Relaxed structures from a DFT study of these cases:
- the reaction O-H* + Hf(NMe2)4 → O-Hf(NMe2)3* + HNMe2 (Hf(NMe2)4 = tetrakis(dimethylamido)hafnium) at a full inhibitor layer of bis(dimethylamino)dimethylsilane (bound by SiMe2(NMe2)2 + H* → SiC4H12N* + C2H7N; 2.1 per nm²), less one molecule per cell, on amorphous SiO2 with 4.1 OH per nm²
- tetrakis(dimethylamido)hafnium adsorbed on a full inhibitor layer of bis(dimethylamino)dimethylsilane (bound by SiMe2(NMe2)2 + H* → SiC4H12N* + C2H7N; 2.1 per nm²), less one molecule per cell, on amorphous SiO2 with 4.1 OH per nm²
- the reaction O-[C4H12NSi]* + Hf(NMe2)4 → O-Hf(NMe2)3* + [C4H12NSi]NMe2 (Hf(NMe2)4 = tetrakis(dimethylamido)hafnium) at a full inhibitor layer of bis(dimethylamino)dimethylsilane (bound by SiMe2(NMe2)2 + H* → SiC4H12N* + C2H7N; 2.1 per nm²), less one molecule per cell, on amorphous SiO2 with 4.1 OH per nm²
- the reaction O-H* + Hf(NMe2)4 → O-Hf(NMe2)3* + HNMe2 (Hf(NMe2)4 = tetrakis(dimethylamido)hafnium) at a full inhibitor layer of bis(dimethylamino)dimethylsilane (bound by SiMe2(NMe2)2 + H* → SiC4H12N* + C2H7N; 2.1 per nm²) on amorphous SiO2 with 4.1 OH per nm²
- tetrakis(dimethylamido)hafnium adsorbed on a full inhibitor layer of bis(dimethylamino)dimethylsilane (bound by SiMe2(NMe2)2 + H* → SiC4H12N* + C2H7N; 2.1 per nm²) on amorphous SiO2 with 4.1 OH per nm²
- the reaction O-[C4H12NSi]* + Hf(NMe2)4 → O-Hf(NMe2)3* + [C4H12NSi]NMe2 (Hf(NMe2)4 = tetrakis(dimethylamido)hafnium) at a full inhibitor layer of bis(dimethylamino)dimethylsilane (bound by SiMe2(NMe2)2 + H* → SiC4H12N* + C2H7N; 2.1 per nm²) on amorphous SiO2 with 4.1 OH per nm²

They can include metastable forms and reference structures, such as a clean host or a free molecule. Learned potentials proposed many of the starting structures, and made any amorphous part.

A slab (C20H69HfN7O60Si32), relaxed in r2SCAN+rVV10 with the first 34 atoms held:
189
Lattice="12.0481 0 0 -0.1842 12.0409 0 0 0 30" pbc="T T F"
H 6.495 8.504 6
H 1.397 2.37 6.221
H 5.891 4.253 6.189
H 11.44 11.547 6.236
O 0.269 11.591 6.618
O 0.771 2.226 6.933
O 8.161 3.645 7.092
H 10.633 4.226 7.212
Si 6.606 3.958 7.436
Si 6.571 8.685 7.449
Si 0.771 0.764 7.654
O 7.192 10.182 7.744
H 2.94 4.14 7.884
Si 9.444 3.98 8.027
O 5.941 2.668 8.148
O 7.549 7.546 8.092
O 5.076 8.57 8.086
O 2.237 0.405 8.21
O 6.488 5.182 8.481
O 9.145 0.083 8.704
O 11.695 0.874 8.784
O 9.067 5.368 8.81
O 3.884 10.753 8.875
O 9.703 2.679 8.951
Si 7.654 6.183 8.968
Si 7.948 10.878 9.001
Si 3.326 0.06 9.346
Si 10.2 1.178 9.301
Si 4.285 9.267 9.312
O 8.806 9.659 9.647
O 2.968 8.441 9.835
O 6.863 11.426 10.101
O 5.329 9.28 10.562
O 2.308 11.819 10.685
Si 3.009 4.294 9.334
O 3.019 5.891 9.461
O 4.473 1.162 9.66
Si 5.366 2.514 9.67
O 4.376 3.74 9.991
O 1.795 3.612 10.17
O 7.294 6.472 10.51
Si 2.861 7.021 10.57
O 6.525 2.625 10.812
O 10.341 1.086 10.904
Si 9.186 9.466 11.214
O 1.422 6.801 11.283
O 10.679 9.988 11.45
O 11.722 3.252 11.576
O 4.143 7.034 11.577
Si 1.286 3.314 11.683
O 8.999 7.959 11.746
Si 7.093 11.489 11.706
O 9.039 3.151 11.79
Si 10.447 2.333 11.948
Si 4.98 8.4 11.918
O 7.946 0.857 12.049
Si 7.597 2.431 12.021
Si 7.663 7.061 11.959
Si 1.996 0.295 12.13
O 8.158 10.347 12.105
O 1.97 1.93 12.227
O 0.301 11.838 12.314
O 6.407 7.945 12.531
O 1.656 4.583 12.663
Si 1.143 6.133 12.735
Si 11.435 10.592 12.74
O 5.841 11.323 12.718
O 3.991 9.247 12.872
O 7.969 5.881 12.997
O 0.325 9.372 13.236
O 11.654 6.216 13.257
O 2.718 11.604 13.261
O 10.749 1.77 13.428
O 7.084 2.765 13.523
H 4.852 5.834 13.588
O 1.907 7.154 13.763
O 10.351 11.172 13.812
Si 3.356 10.276 13.953
H 5.031 4.159 14.096
Si 1.134 8.495 14.328
H 7.878 10.217 14.329
C 4.727 5.154 14.432
Si 5.928 11.318 14.374
Si 10.278 0.623 14.464
O 9.293 4.231 14.52
Si 8.532 5.665 14.501
H 3.659 5.129 14.662
O 8.726 0.924 14.773
Si 11.234 6.567 14.81
O 6.187 0.783 14.925
Si 7.401 1.865 14.877
O 9.642 6.817 14.862
O 2.287 9.473 14.884
O 7.099 10.328 14.885
O 4.533 10.736 14.94
H 10.003 4.135 15.164
O -0.008 7.904 15.324
O 7.328 5.806 15.546
O 11.663 5.325 15.736
H 5.475 8.158 15.727
O 11.126 0.688 15.827
Si 5.72 5.723 15.884
H 1.662 0.774 16.195
O 7.467 2.705 16.23
H 1.648 3.252 16.188
H 4.133 3.299 16.198
H 10.229 9.558 16.259
H 6.795 3.406 16.483
C 5.255 7.411 16.496
H 2.599 11.485 16.515
H 0.107 2.581 16.68
H 8.894 10.622 16.72
H 2.402 6.082 16.765
H 4.197 7.493 16.754
C 1.935 0.006 16.917
C 0.904 3.257 16.99
C 9.895 10.283 17.004
N 5.628 4.471 17.107
Si 11.059 11.724 17.148
C 4.5 3.55 17.192
Si 0.287 4.978 17.225
N 0.634 11.15 17.151
H 5.308 0.143 17.375
H 5.842 7.683 17.377
H 1.839 9.48 17.524
H 5.774 10.54 17.531
H 10.092 3.42 17.599
H 9.146 4.915 17.618
C 1.669 6.164 17.573
H 1.343 7.203 17.614
H 4.819 2.619 17.675
H 2.284 0.499 17.84
H 3.671 3.964 17.779
H 1.37 2.85 17.888
H 9.792 9.762 17.96
C 1.013 10.031 17.991
C 5.184 11.315 18.045
H 0.177 9.339 18.117
H 4.163 10.922 18.147
C 9.89 4.326 18.175
C 6.162 4.781 18.431
N 11.112 5.077 18.422
H 6.989 5.487 18.353
H 9.758 1.128 18.484
H 2.179 5.924 18.509
C 10.765 0.724 18.619
H 7.292 1.043 18.589
H 10.188 6.985 18.641
H 11.443 1.565 18.778
H 7.771 11.459 18.792
H 6.541 3.868 18.906
H 4.054 8.752 18.992
H 1.358 10.345 18.99
H 9.429 4.012 19.119
H 5.395 5.214 19.087
C 7.262 0.149 19.234
C 10.858 6.291 19.174
N 5.741 11.657 19.34
H 11.79 6.814 19.391
H 10.761 0.122 19.531
H 2.823 2.299 19.498
H 2.578 8.119 19.736
C 3.618 8.419 19.937
H 10.382 6.047 20.131
H 7.645 0.424 20.219
H 1.122 0.622 20.184
H 4.445 2.199 20.201
H 4.159 7.51 20.25
C 3.383 2.037 20.41
N 3.14 0.67 20.815
N 3.687 9.456 20.937
Hf 4.469 11.346 20.884
C 1.737 0.438 21.078
H 3.08 2.753 21.19
H 1.383 11.445 21.39
H 1.356 1.099 21.872
H 2.041 8.77 22.084
C 3.108 9.02 22.193
H 6.598 10.003 22.18
H 3.614 8.127 22.591
N 5.476 11.735 22.603
H 3.187 9.806 22.952
C 6.508 10.777 22.952
H 7.494 11.256 23.049
H 4.724 1.423 23.309
C 5.513 0.727 23.6
H 6.443 1.3 23.733
H 6.293 10.267 23.903
H 5.25 0.31 24.585

A slab (C20H69HfN7O60Si32), relaxed in r2SCAN+rVV10 with the first 34 atoms held:
189
Lattice="12.0481 0 0 -0.1842 12.0409 0 0 0 30" pbc="T T F"
H 6.495 8.504 6
H 1.397 2.37 6.221
H 5.891 4.253 6.189
H 11.44 11.547 6.236
O 0.269 11.591 6.618
O 0.771 2.226 6.933
O 8.161 3.645 7.092
H 10.633 4.226 7.212
Si 6.606 3.958 7.436
Si 6.571 8.685 7.449
Si 0.771 0.764 7.654
O 7.192 10.182 7.744
H 2.94 4.14 7.884
Si 9.444 3.98 8.027
O 5.941 2.668 8.148
O 7.549 7.546 8.092
O 5.076 8.57 8.086
O 2.237 0.405 8.21
O 6.488 5.182 8.481
O 9.145 0.083 8.704
O 11.695 0.874 8.784
O 9.067 5.368 8.81
O 3.884 10.753 8.875
O 9.703 2.679 8.951
Si 7.654 6.183 8.968
Si 7.948 10.878 9.001
Si 3.326 0.06 9.346
Si 10.2 1.178 9.301
Si 4.285 9.267 9.312
O 8.806 9.659 9.647
O 2.968 8.441 9.835
O 6.863 11.426 10.101
O 5.329 9.28 10.562
O 2.308 11.819 10.685
Si 3.008 4.298 9.333
O 3.014 5.894 9.461
O 4.471 1.164 9.659
Si 5.361 2.516 9.665
O 4.376 3.744 9.989
O 1.797 3.616 10.171
O 7.311 6.462 10.519
Si 2.856 7.023 10.573
O 6.529 2.631 10.795
O 10.34 1.087 10.904
Si 9.182 9.472 11.218
O 1.416 6.808 11.284
O 10.67 10.003 11.464
O 11.722 3.257 11.563
O 4.14 7.031 11.578
Si 1.286 3.321 11.683
Si 7.091 11.5 11.704
O 9.043 3.163 11.77
O 8.999 7.965 11.756
Si 10.448 2.341 11.937
Si 4.978 8.396 11.916
O 7.949 0.868 12.041
Si 7.602 2.443 11.998
Si 7.667 7.059 11.97
Si 1.996 0.299 12.129
O 8.152 10.354 12.106
O 1.971 1.936 12.224
O 0.297 11.852 12.315
O 6.406 7.942 12.528
O 1.638 4.592 12.665
Si 1.126 6.143 12.736
O 5.836 11.349 12.711
Si 11.426 10.613 12.751
O 3.992 9.251 12.864
O 7.965 5.896 13.033
O 11.633 6.234 13.255
O 0.314 9.395 13.252
O 2.716 11.604 13.259
O 10.747 1.792 13.423
O 7.083 2.794 13.494
H 4.911 5.692 13.646
O 1.886 7.164 13.765
O 10.346 11.203 13.824
Si 3.361 10.278 13.948
Si 1.125 8.508 14.335
H 7.902 10.278 14.289
H 4.901 4.095 14.384
Si 5.932 11.337 14.367
Si 10.266 0.656 14.467
O 9.327 4.184 14.532
Si 8.546 5.613 14.519
C 4.697 5.152 14.571
O 8.711 0.958 14.758
Si 7.38 1.892 14.843
H 3.629 5.266 14.767
Si 11.236 6.574 14.82
O 6.184 0.802 14.924
O 9.634 6.777 14.904
O 2.296 9.471 14.88
O 7.131 10.372 14.858
O 4.543 10.741 14.927
H 10.169 4.154 15.007
O -0.025 7.921 15.329
H 5.939 8.204 15.349
O 7.35 5.561 15.589
O 11.705 5.322 15.715
O 11.095 0.75 15.838
H 1.664 0.737 15.94
Si 5.728 5.819 15.96
H 1.733 3.289 16.143
H 7.456 3.721 16.127
O 7.331 2.763 16.189
C 5.548 7.645 16.203
H 4.497 7.919 16.335
H 10.193 9.614 16.316
H 2.62 11.494 16.373
H 4.061 3.562 16.551
C 1.948 0.033 16.722
H 0.215 2.604 16.691
H 2.474 6.17 16.717
H 8.895 10.714 16.798
C 1.011 3.296 16.965
N 0.66 11.178 17.027
H 6.091 7.998 17.084
C 9.896 10.358 17.059
Si 11.097 11.776 17.142
Si 0.372 5.009 17.201
H 5.125 0.114 17.319
H 6.004 10.734 17.345
N 5.391 4.951 17.396
C 4.582 3.753 17.487
C 1.739 6.221 17.525
H 1.872 9.528 17.457
H 2.29 0.605 17.598
H 10.155 3.491 17.573
H 1.391 7.252 17.593
H 5.193 2.87 17.715
H 9.194 4.966 17.78
H 1.512 2.912 17.856
C 1.073 10.115 17.925
C 5.24 11.283 17.917
H 9.81 9.854 18.026
H 4.363 10.628 17.993
H 0.24 9.438 18.134
C 9.99 4.351 18.227
H 3.828 3.859 18.279
N 11.217 5.108 18.415
H 6.884 1.38 18.542
H 2.266 5.976 18.451
H 6.731 6.112 18.532
H 9.929 1.158 18.649
C 6.142 5.195 18.611
H 7.721 11.983 18.613
C 10.944 0.752 18.667
H 11.638 1.587 18.777
H 6.831 4.366 18.829
H 10.3 6.98 18.838
H 1.463 10.495 18.883
C 7.082 0.468 19.123
H 9.617 3.966 19.183
H 4.348 7.524 19.165
H 3.299 8.945 19.164
N 5.723 11.673 19.226
C 11.024 6.267 19.263
H -0.082 6.791 19.422
H 5.47 5.302 19.473
H 11.031 0.128 19.562
C 3.779 8.207 19.814
H 1.844 0.827 19.862
H 3.526 1.395 19.867
H 7.435 0.767 20.114
H 10.644 5.959 20.244
H 2.973 7.617 20.28
C 2.741 0.958 20.488
N 4.608 8.85 20.809
Hf 4.843 10.887 20.88
H 5.897 7.197 21.131
N 2.997 11.741 21.053
H 1.049 10.918 21.205
H 2.479 1.686 21.271
H 7.449 10.281 21.431
C 5.228 7.877 21.681
C 1.943 11.108 21.821
H 4.476 7.247 22.183
H 2.279 10.147 22.22
C 7.329 10.85 22.365
H 8.084 11.65 22.351
H 5.817 8.37 22.457
N 5.982 11.376 22.478
H 1.623 11.734 22.667
H 7.579 10.169 23.192
C 5.964 0.1 23.684
H 4.942 0.48 23.721
H 6.649 0.96 23.738
H 5.952 11.534 24.585

A slab (C20H69HfN7O60Si32), relaxed in r2SCAN+rVV10 with the first 34 atoms held:
189
Lattice="12.0481 0 0 -0.1842 12.0409 0 0 0 30" pbc="T T F"
H 6.495 8.504 6
H 1.397 2.37 6.221
H 5.891 4.253 6.189
H 11.44 11.547 6.236
O 0.269 11.591 6.618
O 0.771 2.226 6.933
O 8.161 3.645 7.092
H 10.633 4.226 7.212
Si 6.606 3.958 7.436
Si 6.571 8.685 7.449
Si 0.771 0.764 7.654
O 7.192 10.182 7.744
H 2.94 4.14 7.884
Si 9.444 3.98 8.027
O 5.941 2.668 8.148
O 7.549 7.546 8.092
O 5.076 8.57 8.086
O 2.237 0.405 8.21
O 6.488 5.182 8.481
O 9.145 0.083 8.704
O 11.695 0.874 8.784
O 9.067 5.368 8.81
O 3.884 10.753 8.875
O 9.703 2.679 8.951
Si 7.654 6.183 8.968
Si 7.948 10.878 9.001
Si 3.326 0.06 9.346
Si 10.2 1.178 9.301
Si 4.285 9.267 9.312
O 8.806 9.659 9.647
O 2.968 8.441 9.835
O 6.863 11.426 10.101
O 5.329 9.28 10.562
O 2.308 11.819 10.685
Si 3.007 4.293 9.333
O 3.011 5.891 9.461
O 4.472 1.163 9.66
Si 5.364 2.515 9.669
O 4.376 3.742 9.991
O 1.794 3.606 10.168
O 7.295 6.474 10.51
Si 2.858 7.022 10.571
O 6.525 2.627 10.809
O 10.341 1.088 10.904
Si 9.185 9.471 11.216
O 1.421 6.805 11.287
O 10.674 9.999 11.46
O 11.723 3.252 11.578
O 4.145 7.029 11.573
Si 1.288 3.313 11.683
O 9.002 7.962 11.747
Si 7.09 11.492 11.706
O 9.038 3.154 11.786
Si 10.445 2.336 11.947
Si 4.981 8.395 11.916
O 7.945 0.86 12.048
Si 7.597 2.435 12.017
Si 7.668 7.06 11.959
Si 1.998 0.293 12.131
O 8.154 10.35 12.106
O 1.972 1.929 12.228
O 0.301 11.841 12.323
O 6.407 7.938 12.532
O 1.661 4.583 12.659
Si 1.145 6.132 12.737
O 5.837 11.328 12.715
Si 11.43 10.599 12.752
O 3.991 9.242 12.869
O 7.985 5.877 12.99
O 0.317 9.375 13.248
O 11.657 6.206 13.264
O 2.72 11.598 13.259
O 10.742 1.776 13.429
O 7.078 2.774 13.517
H 4.859 5.724 13.547
O 1.906 7.155 13.764
O 10.349 11.184 13.828
Si 3.358 10.27 13.951
H 5.007 4.072 14.135
Si 1.131 8.494 14.333
H 7.893 10.25 14.335
C 4.722 5.086 14.422
Si 5.926 11.324 14.371
Si 10.264 0.638 14.471
O 9.301 4.218 14.515
Si 8.539 5.652 14.496
H 3.653 5.094 14.652
O 8.71 0.936 14.773
Si 11.241 6.556 14.818
O 6.172 0.791 14.921
Si 7.384 1.875 14.873
O 9.648 6.801 14.873
O 2.291 9.467 14.885
O 7.105 10.344 14.882
O 4.537 10.729 14.935
H 9.997 4.113 15.175
O -0.008 7.899 15.329
O 7.326 5.786 15.528
H 5.52 8.139 15.561
O 11.684 5.32 15.748
O 11.095 0.724 15.844
Si 5.713 5.719 15.85
H 1.616 0.731 15.943
O 7.445 2.715 16.227
H 10.213 9.592 16.238
H 1.683 3.286 16.321
H 4.112 3.316 16.307
C 5.249 7.441 16.358
H 2.6 11.516 16.389
H 6.786 3.42 16.488
H 4.182 7.562 16.561
C 1.924 0.052 16.739
H 0.144 2.598 16.792
H 8.894 10.638 16.787
H 2.393 6.134 16.868
C 9.909 10.297 17.014
C 0.918 3.3 17.103
N 5.624 4.528 17.132
N 0.655 11.193 17.089
Si 11.071 11.743 17.145
H 5.802 7.754 17.247
H 5.198 0.057 17.335
C 4.502 3.608 17.282
Si 0.264 5.018 17.267
H 5.861 10.551 17.516
H 2.269 0.655 17.594
H 9.108 4.81 17.618
C 1.619 6.234 17.635
H 1.282 7.271 17.625
H 1.909 9.603 17.644
H 10.138 3.374 17.691
H 4.84 2.697 17.791
H 3.684 4.041 17.873
H 1.369 2.933 18.026
H 9.855 9.751 17.961
H 4.181 10.708 18.047
C 5.144 11.232 18
C 1.079 10.195 18.053
C 9.878 4.297 18.214
H 7.007 5.603 18.3
H 0.26 9.508 18.282
C 6.184 4.9 18.43
N 11.053 5.128 18.426
H 10 6.977 18.528
H 7.1 1.081 18.626
H 9.793 1.053 18.609
H 2.082 6.03 18.605
C 10.821 0.685 18.669
H 11.477 1.544 18.821
H 6.574 4.012 18.94
H 7.656 11.54 18.895
H 1.433 10.641 18.999
H 5.429 5.363 19.079
C 10.723 6.371 19.099
H 9.425 4.013 19.172
H 4.111 7.752 19.161
C 7.083 0.198 19.285
H 11.618 6.972 19.263
N 5.589 11.629 19.324
H 3.344 1.698 19.441
H 10.89 0.052 19.558
H 5.528 8.612 19.782
H 1.648 1.475 19.919
H 10.277 6.163 20.079
C 4.557 8.191 20.068
H 1.892 8.264 20.089
H 7.395 0.506 20.286
C 2.678 1.574 20.298
N 3.702 9.206 20.646
H 4.747 7.364 20.773
H 2.713 2.502 20.893
Hf 4.398 11.116 20.88
C 2.401 8.674 20.977
N 3.071 0.424 21.073
H 1.756 9.452 21.394
H 2.467 7.859 21.715
H 1.176 0.028 21.948
C 2.221 0.228 22.23
H 6.062 9.196 22.604
N 5.531 11.226 22.567
H 5.346 1.232 22.848
H 2.384 11.416 22.829
H 2.223 1.107 22.893
C 6.225 10.113 23.176
H 7.311 10.291 23.228
C 5.899 0.41 23.314
H 6.96 0.703 23.362
H 5.878 9.929 24.205
H 5.543 0.314 24.352

A slab (C12H45N3O60Si32), relaxed in r2SCAN+rVV10 with the first 34 atoms held:
152
Lattice="12.0481 0 0 -0.1842 12.0409 0 0 0 27.5" pbc="T T F"
H 6.495 8.504 6
H 1.397 2.37 6.221
H 5.891 4.253 6.189
H 11.44 11.547 6.235
O 0.269 11.591 6.618
O 0.771 2.226 6.933
O 8.161 3.645 7.092
H 10.633 4.226 7.212
Si 6.606 3.958 7.436
Si 6.571 8.685 7.449
Si 0.771 0.764 7.654
O 7.192 10.182 7.743
H 2.94 4.14 7.884
Si 9.444 3.98 8.027
O 5.941 2.668 8.148
O 7.549 7.546 8.092
O 5.076 8.57 8.086
O 2.237 0.405 8.21
O 6.488 5.182 8.481
O 9.145 0.083 8.704
O 11.695 0.874 8.784
O 9.067 5.368 8.81
O 3.884 10.753 8.875
O 9.703 2.679 8.951
Si 7.654 6.183 8.968
Si 7.948 10.878 9
Si 3.326 0.06 9.347
Si 10.2 1.178 9.301
Si 4.285 9.267 9.312
O 8.806 9.659 9.647
O 2.968 8.441 9.835
O 6.863 11.426 10.101
O 5.329 9.28 10.562
O 2.308 11.819 10.685
Si 3.01 4.292 9.334
O 3.021 5.889 9.462
O 4.473 1.161 9.66
Si 5.366 2.513 9.669
O 4.378 3.739 9.992
O 1.797 3.608 10.169
O 7.294 6.473 10.509
Si 2.861 7.021 10.569
O 6.528 2.622 10.809
O 10.342 1.087 10.904
Si 9.184 9.469 11.215
O 1.421 6.801 11.278
O 10.675 9.994 11.454
O 11.723 3.251 11.578
O 4.141 7.033 11.578
Si 1.288 3.313 11.683
O 9.001 7.961 11.745
Si 7.091 11.491 11.707
O 9.04 3.151 11.792
Si 10.447 2.333 11.949
Si 4.981 8.398 11.918
Si 7.598 2.43 12.019
Si 7.667 7.061 11.957
Si 1.997 0.293 12.13
O 7.951 0.855 12.05
O 8.152 10.344 12.106
O 1.971 1.929 12.229
O 0.301 11.838 12.319
O 6.408 7.94 12.531
O 1.659 4.583 12.66
Si 1.143 6.133 12.73
Si 11.429 10.597 12.746
O 5.838 11.333 12.718
O 3.996 9.247 12.873
O 7.98 5.881 12.991
O 11.654 6.212 13.252
O 0.311 9.375 13.25
O 2.719 11.601 13.26
O 10.749 1.773 13.432
O 7.077 2.766 13.518
H 4.869 5.721 13.535
O 1.905 7.156 13.757
O 10.342 11.181 13.813
Si 3.358 10.275 13.954
H 5.016 4.073 14.136
Si 1.132 8.494 14.329
H 7.87 10.218 14.312
C 4.729 5.089 14.414
Si 5.924 11.323 14.375
Si 10.268 0.63 14.468
O 9.287 4.222 14.518
Si 8.536 5.66 14.497
H 3.659 5.097 14.638
O 8.72 0.942 14.779
Si 11.243 6.554 14.809
O 6.182 0.786 14.933
Si 7.388 1.875 14.879
O 9.651 6.803 14.873
O 2.289 9.469 14.881
O 7.1 10.336 14.878
O 4.531 10.739 14.942
H 10.011 4.126 15.148
O -0.002 7.89 15.329
O 7.325 5.812 15.531
H 5.421 8.144 15.558
O 11.682 5.305 15.723
O 11.108 0.685 15.839
Si 5.711 5.729 15.843
H 1.714 0.688 16.193
O 7.443 2.722 16.226
H 1.664 3.276 16.186
H 10.144 9.549 16.207
H 4.085 3.352 16.32
C 5.214 7.437 16.367
H 6.773 3.422 16.483
H 4.153 7.514 16.617
H 2.628 11.415 16.635
H 0.168 2.537 16.71
H 8.85 10.631 16.734
H 2.372 6.105 16.905
C 1.74 11.971 16.947
C 0.938 3.251 17.004
C 9.851 10.265 16.977
N 5.634 4.531 17.12
N 0.613 11.064 17.085
Si 11.05 11.677 17.124
Si 0.255 4.949 17.232
H 5.795 7.774 17.229
C 4.484 3.65 17.288
H 9.107 4.693 17.526
H 1.822 9.422 17.547
H 10.14 3.26 17.581
C 1.581 6.176 17.656
H 1.221 7.204 17.65
H 4.791 2.739 17.814
H 2.176 0.445 17.889
H 1.441 2.87 17.894
H 3.681 4.122 17.868
H 9.772 9.727 17.925
C 0.936 9.936 17.938
H 0.111 9.222 17.952
C 9.867 4.167 18.122
H 7.053 5.586 18.263
C 6.215 4.902 18.408
N 11.033 4.998 18.384
H 9.958 6.836 18.476
H 9.809 0.98 18.634
H 2.027 5.969 18.631
C 10.84 0.616 18.659
H 11.495 1.478 18.791
H 6.592 4.012 18.922
H 1.16 10.23 18.977
H 9.393 3.857 19.062
H 5.478 5.389 19.061
C 10.667 6.228 19.063
H 11.549 6.835 19.268
H 10.759 12.023 19.545
H 10.188 6 20.022

A slab (C12H45N3O60Si32), relaxed in r2SCAN+rVV10 with the first 34 atoms held:
152
Lattice="12.0481 0 0 -0.1842 12.0409 0 0 0 27.5" pbc="T T F"
H 6.495 8.504 6
H 1.397 2.37 6.221
H 5.891 4.253 6.189
H 11.44 11.547 6.235
O 0.269 11.591 6.618
O 0.771 2.226 6.933
O 8.161 3.645 7.092
H 10.633 4.226 7.212
Si 6.606 3.958 7.436
Si 6.571 8.685 7.449
Si 0.771 0.764 7.654
O 7.192 10.182 7.743
H 2.94 4.14 7.884
Si 9.444 3.98 8.027
O 5.941 2.668 8.148
O 7.549 7.546 8.092
O 5.076 8.57 8.086
O 2.237 0.405 8.21
O 6.488 5.182 8.481
O 9.145 0.083 8.704
O 11.695 0.874 8.784
O 9.067 5.368 8.81
O 3.884 10.753 8.875
O 9.703 2.679 8.951
Si 7.654 6.183 8.968
Si 7.948 10.878 9
Si 3.326 0.06 9.347
Si 10.2 1.178 9.301
Si 4.285 9.267 9.312
O 8.806 9.659 9.647
O 2.968 8.441 9.835
O 6.863 11.426 10.101
O 5.329 9.28 10.562
O 2.308 11.819 10.685
Si 3.018 4.303 9.336
O 3.019 5.897 9.481
O 4.475 1.163 9.663
Si 5.368 2.514 9.667
O 4.387 3.745 9.991
O 1.808 3.614 10.169
O 7.317 6.459 10.522
Si 2.85 7.029 10.592
O 6.553 2.631 10.789
O 10.336 1.07 10.9
Si 9.195 9.473 11.215
O 1.41 6.808 11.303
O 11.735 3.24 11.547
O 10.678 10.015 11.457
O 4.131 7.042 11.601
Si 1.302 3.323 11.683
O 9.012 7.965 11.743
Si 7.098 11.483 11.706
Si 10.489 2.301 11.937
O 9.07 3.146 11.861
Si 4.968 8.412 11.922
O 7.973 0.85 12.018
Si 7.602 2.411 12.007
Si 7.66 7.091 11.965
Si 2.005 0.304 12.132
O 8.163 10.347 12.108
O 1.985 1.939 12.223
O 0.303 11.861 12.309
O 6.413 7.992 12.506
O 1.643 4.591 12.666
Si 11.446 10.61 12.747
O 5.859 11.352 12.734
Si 1.12 6.141 12.761
O 3.979 9.282 12.852
O 7.929 5.964 13.069
O 0.346 9.393 13.218
O 11.633 6.208 13.299
O 2.721 11.622 13.271
O 10.782 1.775 13.422
O 7.079 2.742 13.502
H 9.327 3.896 13.567
O 1.887 7.165 13.781
O 10.378 11.192 13.837
Si 3.355 10.288 13.959
Si 1.121 8.514 14.336
H 7.92 10.259 14.35
Si 5.942 11.308 14.392
Si 10.309 0.647 14.482
O 9.32 4.243 14.469
Si 8.533 5.66 14.544
H 4.78 6.832 14.623
O 8.746 0.94 14.751
Si 7.403 1.857 14.864
Si 11.241 6.566 14.87
O 2.286 9.485 14.885
O 7.119 10.31 14.882
O 4.543 10.732 14.941
O 6.223 0.758 14.981
O 9.637 6.794 14.95
H 5.842 8.151 15.138
O -0.045 7.958 15.316
C 5.199 7.344 15.494
O 7.38 5.538 15.651
O 11.155 0.765 15.836
O 11.773 5.398 15.809
H 4.374 7.799 16.046
H 1.997 3.541 16.054
H 7.511 3.713 16.076
H 4.643 4.234 16.132
H 1.828 0.697 16.162
O 7.383 2.759 16.185
H 10.08 9.722 16.422
H 0.546 2.639 16.476
Si 6.107 6.144 16.571
H 2.683 11.387 16.633
C 1.262 3.375 16.847
H 7.492 8.515 16.856
H 8.869 10.909 16.923
C 1.82 11.987 16.932
C 5.047 4.696 17.037
H 2.329 6.454 17.024
H 10.106 3.511 17.117
N 0.655 11.129 17.084
C 9.854 10.496 17.159
Si 11.136 11.838 17.179
Si 0.403 4.96 17.254
H 1.786 9.427 17.532
H 5.587 3.918 17.577
H 4.202 5.02 17.648
H 1.783 2.949 17.706
H 9.205 4.934 17.662
C 1.598 6.268 17.817
C 7.598 8.048 17.837
H 2.278 0.467 17.863
C 0.939 9.989 17.939
C 9.944 4.176 17.968
N 6.72 6.901 17.971
H 1.098 7.212 18.031
H 8.655 7.768 17.959
H 0.079 9.318 17.976
H 9.771 10.016 18.137
N 11.189 4.786 18.402
H 11.686 1.788 18.643
H 7.364 8.809 18.591
C 11.069 0.888 18.664
H 10.025 1.205 18.733
H 2.15 5.964 18.71
H 9.496 3.585 18.775
H 1.2 10.276 18.97
C 6.784 6.296 19.285
H 6.108 5.445 19.353
H 10.336 6.487 19.35
H 7.797 5.946 19.531
H 11.307 0.336 19.578
C 11.016 5.644 19.554
H -0.078 6.055 19.883
H 6.491 7.021 20.054
H 10.589 5.078 20.39
